Relaxed structures from a DFT study of iPrOH adsorbed on α-cristobalite SiO2(101) with 2.4 OSiMe3 and 2.4 OH per nm²

They can include metastable forms and reference structures, such as a clean host or a free molecule. Learned potentials proposed many of the starting structures, and made any amorphous part.

A slab (C15H56O65Si36), relaxed in r2SCAN+rVV10 with the first 40 atoms held:
172
Lattice="12.8567 0 0 -2.0524 12.6918 0 0 0 33" pbc="T T F"
H 7.08 2.814 5
H 3.353 5.987 5
H -0.375 9.16 5
H 8.755 12.333 5
H 1.73 0.184 5.474
H 10.859 3.357 5.474
H 7.132 6.53 5.474
H 3.405 9.703 5.474
O 5.86 1.102 6.332
O 2.133 4.275 6.332
O 11.262 7.448 6.332
O 7.535 10.621 6.332
Si 6.589 2.542 6.355
Si 2.862 5.715 6.355
Si -0.866 8.888 6.355
Si 8.264 12.061 6.355
Si 2.254 0.294 6.843
O 9.267 0.518 6.773
Si 11.383 3.467 6.843
O 5.539 3.691 6.773
Si 7.656 6.64 6.843
O 1.812 6.864 6.773
Si 3.929 9.813 6.843
O 10.941 10.037 6.773
O 0 2.816 6.898
O 9.129 5.989 6.898
O 5.402 9.162 6.898
O 1.675 12.335 6.898
Si 5.232 0.017 7.345
O 2.383 1.84 7.29
Si 1.505 3.19 7.345
O 11.512 5.013 7.29
Si 10.634 6.363 7.345
O 7.785 8.186 7.29
Si 6.907 9.536 7.345
O 4.058 11.358 7.29
O 7.806 2.577 7.414
O 4.078 5.75 7.414
O 0.351 8.923 7.414
O 9.48 12.096 7.414
Si 9.106 1.723 7.835
Si 5.377 4.893 7.845
Si 1.648 8.067 7.839
O 10.411 2.673 7.866
O 6.682 5.846 7.866
O 2.956 9.016 7.866
Si 10.779 11.232 7.853
O -0.777 12.193 7.867
O 5.242 0.621 8.843
O 1.539 3.807 8.843
O 10.671 7.01 8.826
O 6.931 10.168 8.838
O 8.908 1.125 9.316
O 5.184 4.302 9.333
O 1.428 7.466 9.316
O 10.598 10.619 9.339
O 9.574 5.106 10.217
O 5.805 8.283 10.242
Si 4.792 0.233 10.348
O 0.472 1.93 10.317
Si 1.117 3.413 10.349
Si 10.224 6.585 10.317
Si 6.467 9.755 10.329
O 2.051 11.466 10.33
O 11.097 0.601 10.73
O 3.613 6.9 10.69
Si 9.598 1.194 10.77
O 7.365 3.777 10.752
Si 5.864 4.366 10.797
Si 2.13 7.534 10.766
O -0.124 10.056 10.847
Si -1.62 10.656 10.827
O 3.723 1.314 10.889
O 0.003 4.439 10.912
O 9.12 7.615 10.888
O 5.375 10.794 10.911
O 6.088 0.301 11.309
Si 12.58 0.886 11.294
O 9.693 2.711 11.324
O 2.382 3.496 11.345
Si 8.865 4.095 11.265
O 5.949 5.89 11.348
O 11.497 6.627 11.304
Si 5.083 7.252 11.26
O 2.252 9.049 11.311
O 7.723 9.788 11.337
Si 1.374 10.416 11.372
O -1.525 12.185 11.356
O 8.703 0.295 11.751
O 4.977 3.478 11.8
Si -0.106 5.76 11.84
O 1.24 6.651 11.775
O 10.297 9.799 11.825
Si 5.286 12.12 11.836
Si 3.624 2.595 11.868
Si 8.956 8.893 11.872
O 12.588 1.407 12.843
O 8.912 4.707 12.766
O 5.036 7.854 12.768
H 8.398 5.5 12.943
H 4.594 8.7 12.9
O 1.432 10.939 12.885
H 12.335 2.314 13.043
H 0.782 11.549 13.307
O 3.385 2.131 13.385
O -0.313 5.337 13.379
O 8.662 8.383 13.363
O 5.1 11.738 13.386
H 7.568 2.16 13.529
H -0.253 8.44 13.495
H 1.125 0.262 13.826
H 10.929 7.95 13.765
H 5.886 1.806 13.928
H 3.748 5.154 14.04
H 6.702 6.105 14.177
C -0.939 7.984 14.215
H 9.784 0.49 14.321
C 6.91 1.753 14.301
H 6.315 9.926 14.265
O -0.302 12.403 14.323
H 0.918 3.716 14.43
H 5.184 4.272 14.558
H 2.054 6.951 14.649
H -1.586 10.803 14.596
Si 7.407 0.008 14.728
Si -0.327 6.314 14.735
C 4.139 4.474 14.802
Si 7.951 8.135 14.84
Si 3.205 2.863 14.867
H 8.214 5.634 14.998
C 7.403 6.362 14.977
C 9.226 0.042 15.148
H -0.987 8.647 15.078
C 6.469 9.231 15.089
H 0.893 2.11 15.174
H 6.994 2.412 15.17
C 1.387 3.081 15.181
H 5.564 8.63 15.186
C -1.044 11.538 15.207
H 7.597 11.748 15.342
H 12.178 0.193 15.392
C 1.382 6.574 15.424
H 10.406 5.361 15.548
H 0.711 10.305 15.461
H 3.272 11.903 15.745
H 4.115 5.001 15.759
C 11.417 5.45 15.95
H 1.831 5.684 15.859
H 6.848 6.249 15.914
H 9.398 0.66 16.034
H 9.605 9.528 16.041
H 6.584 9.816 16.003
C 10.825 12.342 16.031
H 3.512 0.754 16.072
H 11.784 4.438 16.14
C -0.023 10.831 16.073
C 4.311 11.957 16.074
H 4.972 1.739 16.223
C 3.885 1.77 16.205
H 1.214 3.529 16.163
H 1.326 7.338 16.206
H 10.021 7.818 16.202
C 9.193 8.525 16.173
H 4.639 10.942 16.303
H 0.551 0.366 16.663
H -0.517 10.11 16.727
H 0.5 11.554 16.702
H 10.243 11.682 16.678
H 11.364 5.972 16.907
H 4.345 12.542 16.995
H 8.691 8.497 17.145
H 3.542 2.132 17.179

A slab (C15H56O65Si36), relaxed in r2SCAN+rVV10 with the first 40 atoms held:
172
Lattice="12.8567 0 0 -2.0524 12.6918 0 0 0 33" pbc="T T F"
H 7.08 2.814 5
H 3.353 5.987 5
H -0.375 9.16 5
H 8.755 12.333 5
H 1.73 0.184 5.474
H 10.859 3.357 5.474
H 7.132 6.53 5.474
H 3.405 9.703 5.474
O 5.86 1.102 6.332
O 2.133 4.275 6.332
O 11.262 7.448 6.332
O 7.535 10.621 6.332
Si 6.589 2.542 6.355
Si 2.862 5.715 6.355
Si -0.866 8.888 6.355
Si 8.264 12.061 6.355
Si 2.254 0.294 6.843
O 9.267 0.518 6.773
Si 11.383 3.467 6.843
O 5.539 3.691 6.773
Si 7.656 6.64 6.843
O 1.812 6.864 6.773
Si 3.929 9.813 6.843
O 10.941 10.037 6.773
O 0 2.816 6.898
O 9.129 5.989 6.898
O 5.402 9.162 6.898
O 1.675 12.335 6.898
Si 5.232 0.017 7.345
O 2.383 1.84 7.29
Si 1.505 3.19 7.345
O 11.512 5.013 7.29
Si 10.634 6.363 7.345
O 7.785 8.186 7.29
Si 6.907 9.536 7.345
O 4.058 11.358 7.29
O 7.806 2.577 7.414
O 4.078 5.75 7.414
O 0.351 8.923 7.414
O 9.48 12.096 7.414
Si 9.104 1.726 7.832
Si 5.376 4.891 7.847
Si 1.648 8.065 7.839
O 10.413 2.67 7.866
O 6.681 5.844 7.865
O 2.953 9.018 7.867
Si 10.778 11.236 7.851
O -0.773 12.188 7.866
O 5.283 0.642 8.834
O 1.546 3.808 8.843
O 10.726 6.995 8.825
O 6.888 10.123 8.869
O 8.872 1.147 9.313
O 5.176 4.286 9.328
O 1.428 7.455 9.313
O 10.575 10.646 9.34
O 9.546 5.095 10.168
O 2.114 11.442 10.25
Si 4.837 0.223 10.324
O 0.485 1.893 10.266
Si 1.112 3.38 10.338
Si 10.231 6.555 10.293
O 5.797 8.272 10.364
Si 6.473 9.736 10.393
O 11.083 0.609 10.639
Si 9.595 1.216 10.748
O 3.594 6.887 10.734
O 7.35 3.746 10.752
Si 5.849 4.342 10.798
Si 2.106 7.497 10.775
O 9.128 7.616 10.79
O -0.12 10.125 10.775
Si -1.633 10.687 10.821
O 3.723 1.254 10.872
O -0.006 4.398 10.909
O 5.422 10.791 11.035
Si 8.847 4.105 11.245
O 6.094 0.275 11.328
Si 12.542 0.905 11.27
O 9.695 2.73 11.324
O 2.372 3.443 11.344
O 5.936 5.858 11.348
O 11.461 6.565 11.335
O 2.19 9.022 11.322
Si 1.387 10.418 11.265
Si 5.056 7.222 11.354
O 7.768 9.766 11.362
O -1.571 12.199 11.397
O 8.721 0.325 11.751
Si 3.615 2.539 11.85
O 4.959 3.432 11.787
O 1.206 6.615 11.771
Si 9.009 8.847 11.832
O 10.347 9.757 11.805
Si -0.126 5.706 11.856
Si 5.314 12.151 11.906
O 8.885 4.768 12.728
O 12.444 1.524 12.764
H 8.475 5.632 12.844
O 1.462 10.973 12.801
H 12.044 2.392 12.876
O 4.99 7.765 12.861
H 1.194 11.878 12.99
H 7.535 2.402 13.343
H 4.176 8.131 13.291
O 8.807 8.208 13.292
O 3.377 2.007 13.351
O -0.317 5.255 13.386
O 5.143 11.951 13.498
H 0.072 8.226 13.687
H 2.418 9.392 13.68
H 11.165 8.107 13.767
H 5.93 1.973 13.917
H 10.039 0.424 13.988
H 3.319 5.061 14.032
H 6.06 9.502 14.036
C 6.982 2.014 14.201
O 2.897 8.729 14.199
C -0.771 7.919 14.315
H 6.506 6.444 14.384
H 7.402 10.594 14.355
H 0.707 3.33 14.513
H 4.876 4.365 14.488
Si 7.639 0.344 14.698
C 6.885 9.703 14.716
Si 3.091 2.716 14.837
C 3.822 4.428 14.77
Si -0.521 6.137 14.792
Si 8.084 8.303 14.786
C 9.488 0.487 14.928
H 0.893 1.643 14.984
H 7.095 2.744 15.007
H 10.056 5.223 15.014
H 8.007 5.836 15.117
C 7.285 6.655 15.121
C 1.264 2.654 15.162
H -0.761 8.565 15.194
H 3.984 10.193 15.154
H 1.836 6.57 15.309
H 9.704 1.469 15.361
C 3.307 9.377 15.425
H 1.558 10.646 15.521
H 7.837 12.426 15.609
H 3.762 4.937 15.734
C 10.932 5.281 15.661
H 4.838 7.882 15.653
H 6.477 9.932 15.702
C 1.008 6.103 15.844
H 11.242 4.254 15.879
H 9.872 9.626 15.872
H 3.661 0.637 16.05
C 3.927 1.693 16.145
H 5.012 1.775 16.113
H 6.813 6.657 16.108
C 9.345 8.697 16.098
C 2.095 9.931 16.148
H 1.045 2.914 16.201
H 1.309 5.107 16.162
H 10.085 7.911 16.236
C 4.053 8.35 16.247
H 3.768 12.287 16.236
C 4.841 12.458 16.305
H 1.411 9.121 16.408
H 10.649 5.748 16.605
H 3.375 7.573 16.602
H 0.818 6.698 16.743
H 5.313 11.539 16.656
H 8.823 8.834 17.05
H 7.058 0.53 17.071
H 3.596 2.022 17.134
H 4.513 8.828 17.114
H 2.398 10.439 17.067

A slab (C15H56O65Si36), relaxed in r2SCAN+rVV10 with the first 40 atoms held:
172
Lattice="12.8567 0 0 -2.0524 12.6918 0 0 0 33" pbc="T T F"
H 7.08 2.814 5
H 3.353 5.987 5
H -0.375 9.16 5
H 8.755 12.333 5
H 1.73 0.184 5.474
H 10.859 3.357 5.474
H 7.132 6.53 5.474
H 3.405 9.703 5.474
O 5.86 1.102 6.332
O 2.133 4.275 6.332
O 11.262 7.448 6.332
O 7.535 10.621 6.332
Si 6.589 2.542 6.355
Si 2.862 5.715 6.355
Si -0.866 8.888 6.355
Si 8.264 12.061 6.355
Si 2.254 0.294 6.843
O 9.267 0.518 6.773
Si 11.383 3.467 6.843
O 5.539 3.691 6.773
Si 7.656 6.64 6.843
O 1.812 6.864 6.773
Si 3.929 9.813 6.843
O 10.941 10.037 6.773
O 0 2.816 6.898
O 9.129 5.989 6.898
O 5.402 9.162 6.898
O 1.675 12.335 6.898
Si 5.232 0.017 7.345
O 2.383 1.84 7.29
Si 1.505 3.19 7.345
O 11.512 5.013 7.29
Si 10.634 6.363 7.345
O 7.785 8.186 7.29
Si 6.907 9.536 7.345
O 4.058 11.358 7.29
O 7.806 2.577 7.414
O 4.078 5.75 7.414
O 0.351 8.923 7.414
O 9.48 12.096 7.414
Si 9.103 1.726 7.83
Si 5.375 4.891 7.848
Si 1.647 8.065 7.843
O 10.413 2.668 7.866
O 6.682 5.842 7.865
O 2.954 9.016 7.867
Si 10.778 11.235 7.853
O -0.772 12.188 7.866
O 5.285 0.64 8.832
O 1.56 3.806 8.842
O 10.718 6.991 8.829
O 6.902 10.128 8.865
O 8.856 1.151 9.309
O 5.162 4.295 9.333
O 1.421 7.473 9.325
O 10.584 10.647 9.346
O 9.542 5.084 10.163
Si 4.846 0.211 10.32
O 0.503 1.876 10.251
Si 1.121 3.366 10.331
Si 10.227 6.544 10.297
O 5.793 8.266 10.329
O 2.132 11.424 10.251
Si 6.475 9.728 10.38
O 11.082 0.626 10.598
Si 9.591 1.216 10.738
O 7.332 3.754 10.742
O 3.586 6.906 10.735
Si 5.83 4.345 10.804
Si 2.095 7.503 10.791
O 9.125 7.597 10.814
O -0.121 10.148 10.813
Si -1.642 10.689 10.837
O 3.728 1.238 10.865
O -0.004 4.383 10.886
O 5.416 10.782 11.008
Si 8.83 4.101 11.237
O 6.108 0.275 11.317
Si 12.53 0.912 11.255
O 9.676 2.726 11.325
O 11.46 6.541 11.339
Si 5.052 7.238 11.345
Si 1.392 10.428 11.29
O 2.37 3.426 11.351
O 5.908 5.857 11.37
O 2.168 9.018 11.368
O 7.76 9.751 11.362
O -1.603 12.199 11.419
O 8.741 0.305 11.74
Si 3.614 2.518 11.85
O 4.951 3.422 11.794
Si -0.127 5.678 11.849
O 1.201 6.598 11.779
Si 8.998 8.837 11.847
O 10.34 9.744 11.809
Si 5.328 12.139 11.887
O 12.406 1.557 12.735
O 8.858 4.769 12.717
H 12.022 2.435 12.824
H 8.405 5.612 12.834
O 1.487 11.045 12.805
O 5.006 7.782 12.851
H 1.24 11.967 12.944
H 4.414 8.49 13.206
O 3.374 1.956 13.339
O 8.784 8.219 13.312
O -0.318 5.18 13.367
H 7.534 2.372 13.453
O 5.158 11.91 13.466
H 0.02 8.104 13.725
H 11.121 7.994 13.816
H 2.922 10.129 13.773
H 5.901 1.909 13.92
H 9.998 0.401 14.07
H 3.339 4.962 14.137
O 3.526 9.518 14.224
C 6.936 1.942 14.261
H 6.464 6.42 14.274
C -0.815 7.79 14.359
H 5.979 9.553 14.36
H 0.686 3.239 14.538
H 7.425 10.549 14.465
H 4.872 4.248 14.639
H 2.169 8.007 14.6
Si 7.59 0.257 14.72
Si -0.613 5.99 14.797
Si 8.06 8.233 14.809
H 0.862 1.528 14.906
Si 3.066 2.593 14.852
C 3.806 4.303 14.876
H 9.92 5.143 14.882
C 6.919 9.68 14.889
C 9.43 0.444 15.002
C 1.236 2.524 15.15
H 7 2.637 15.104
H 7.899 5.756 15.093
C 7.205 6.598 15.057
H -0.801 8.423 15.247
C 2.769 8.734 15.164
H 1.168 10.18 15.333
H 9.611 1.43 15.441
H 4.42 7.371 15.414
C 10.784 5.118 15.545
H 1.773 6.051 15.489
H 11.061 4.067 15.678
H 7.786 12.39 15.685
H 3.704 4.773 15.856
H 6.694 9.912 15.933
H 3.59 0.461 15.987
C 0.821 5.844 15.974
H 6.669 6.611 16.011
C 3.777 8.005 16.025
H 9.884 9.426 15.99
C 1.847 9.62 15.979
C 3.87 1.508 16.127
H 4.956 1.573 16.115
C 9.337 8.492 16.142
H 3.663 12.093 16.079
H 1.012 2.717 16.201
H 10.058 7.682 16.222
C 4.727 12.254 16.241
H 0.885 4.862 16.439
H 10.499 5.509 16.524
H 5.17 11.293 16.503
H 4.401 8.731 16.552
H 2.431 10.322 16.577
H 1.243 9.013 16.657
H 0.689 6.581 16.772
H 3.27 7.382 16.763
H 6.895 0.237 17.094
H 3.528 1.804 17.123
H 8.815 8.569 17.101

A slab (C15H56O65Si36), relaxed in r2SCAN+rVV10 with the first 40 atoms held:
172
Lattice="12.8567 0 0 -2.0524 12.6918 0 0 0 33" pbc="T T F"
H 7.08 2.814 5
H 3.353 5.987 5
H -0.375 9.16 5
H 8.755 12.333 5
H 1.73 0.184 5.474
H 10.859 3.357 5.474
H 7.132 6.53 5.474
H 3.405 9.703 5.474
O 5.86 1.102 6.332
O 2.133 4.275 6.332
O 11.262 7.448 6.332
O 7.535 10.621 6.332
Si 6.589 2.542 6.355
Si 2.862 5.715 6.355
Si -0.866 8.888 6.355
Si 8.264 12.061 6.355
Si 2.254 0.294 6.843
O 9.267 0.518 6.773
Si 11.383 3.467 6.843
O 5.539 3.691 6.773
Si 7.656 6.64 6.843
O 1.812 6.864 6.773
Si 3.929 9.813 6.843
O 10.941 10.037 6.773
O 0 2.816 6.898
O 9.129 5.989 6.898
O 5.402 9.162 6.898
O 1.675 12.335 6.898
Si 5.232 0.017 7.345
O 2.383 1.84 7.29
Si 1.505 3.19 7.345
O 11.512 5.013 7.29
Si 10.634 6.363 7.345
O 7.785 8.186 7.29
Si 6.907 9.536 7.345
O 4.058 11.358 7.29
O 7.806 2.577 7.414
O 4.078 5.75 7.414
O 0.351 8.923 7.414
O 9.48 12.096 7.414
Si 9.104 1.722 7.835
Si 5.377 4.892 7.845
Si 1.649 8.069 7.84
O 10.41 2.671 7.866
O 6.682 5.845 7.865
O 2.957 9.016 7.865
Si 10.778 11.235 7.854
O -0.773 12.189 7.865
O 5.269 0.626 8.841
O 1.535 3.802 8.849
O 10.674 7.002 8.829
O 6.932 10.153 8.845
O 8.885 1.12 9.309
O 5.181 4.293 9.329
O 1.434 7.489 9.328
O 10.587 10.637 9.343
O 9.644 5.047 10.211
Si 4.864 0.167 10.333
O 0.533 1.857 10.278
Si 10.274 6.534 10.321
O 5.911 8.204 10.256
Si 6.528 9.695 10.341
O 2.16 11.378 10.267
Si 1.154 3.346 10.354
O 11.119 0.585 10.628
Si 9.615 1.149 10.745
O 7.395 3.772 10.701
O 3.651 6.945 10.655
Si 5.879 4.311 10.786
Si 2.147 7.508 10.774
O -0.099 10.097 10.771
Si -1.612 10.662 10.823
O 3.749 1.168 10.931
O 9.166 7.532 10.939
O 0.041 4.332 10.993
O 5.416 10.688 10.969
Si 8.89 4.056 11.249
O 6.155 0.223 11.294
Si 12.571 0.879 11.278
O 9.688 2.655 11.337
O 2.45 3.404 11.316
O 11.574 6.572 11.272
Si 5.121 7.216 11.268
O 7.807 9.745 11.318
Si 1.394 10.403 11.311
O 5.915 5.815 11.391
O 2.191 9.001 11.407
O -1.551 12.169 11.41
O 8.767 0.203 11.726
O 5.038 3.346 11.759
O 1.314 6.543 11.75
O 10.372 9.727 11.807
Si 3.67 2.491 11.862
Si -0.058 5.696 11.86
Si 9.02 8.842 11.885
Si 5.346 12.046 11.854
O 8.92 4.671 12.747
O 12.471 1.507 12.771
O 5.065 7.824 12.771
O 1.395 11.045 12.81
H 12.099 2.389 12.872
H 8.453 5.496 12.912
H 4.697 8.704 12.898
H 1.162 11.976 12.907
O 3.441 2.018 13.38
O -0.285 5.364 13.416
H -0.033 8.436 13.39
O 8.728 8.369 13.385
O 5.154 11.702 13.41
H 7.78 2.106 13.546
H 11.141 8.146 13.837
H 6.08 1.807 13.918
H 3.825 5.066 13.93
H -1.407 10.921 14.068
C -0.689 8.086 14.193
H 9.943 0.246 14.269
C 7.096 1.723 14.308
H 6.873 6.04 14.337
H 1.002 3.661 14.425
H 5.266 4.187 14.448
H 6.363 9.864 14.356
H 2.246 6.851 14.532
H -1.064 12.615 14.45
C 4.226 4.407 14.704
Si -0.173 6.386 14.736
Si 5.481 12.657 14.75
Si 3.289 2.801 14.851
Si 8.07 8.126 14.888
H 0.862 10.797 14.858
C -1.446 11.676 14.856
H 8.46 5.632 15.031
H -0.578 8.783 15.026
H 0.966 2.042 15.115
C 7.624 6.33 15.08
C 6.518 9.121 15.138
H 10.361 11.833 15.118
C 7.307 12.607 15.132
H 7.185 2.385 15.173
C 1.47 3.01 15.165
H 5.643 8.47 15.155
C 1.577 6.549 15.342
H 7.658 11.615 15.418
H 4.226 4.965 15.643
H 10.555 5.576 15.7
O 0.765 11.191 15.736
H 1.974 5.639 15.788
H 3.398 11.911 15.854
H 9.583 0.597 15.958
C 11.591 5.632 16.037
H 9.589 9.704 16.023
H 3.715 0.712 16.109
H 7.149 6.2 16.057
H 1.608 7.337 16.1
H 10.24 8.068 16.126
H 6.567 9.647 16.093
C -0.628 11.252 16.062
C 4.453 11.962 16.129
C 4.03 1.755 16.189
H 5.119 1.785 16.177
H 1.287 3.431 16.157
C 9.322 8.653 16.159
H 11.923 4.614 16.252
H -0.96 10.256 16.392
H 4.775 10.949 16.375
H 1.507 0.532 16.935
H 11.616 6.197 16.971
H 4.531 12.568 17.035
H 3.699 2.127 17.164
H 8.892 8.548 17.159
C -0.777 12.201 17.234
H -1.801 12.174 17.611
H -0.101 11.916 18.041
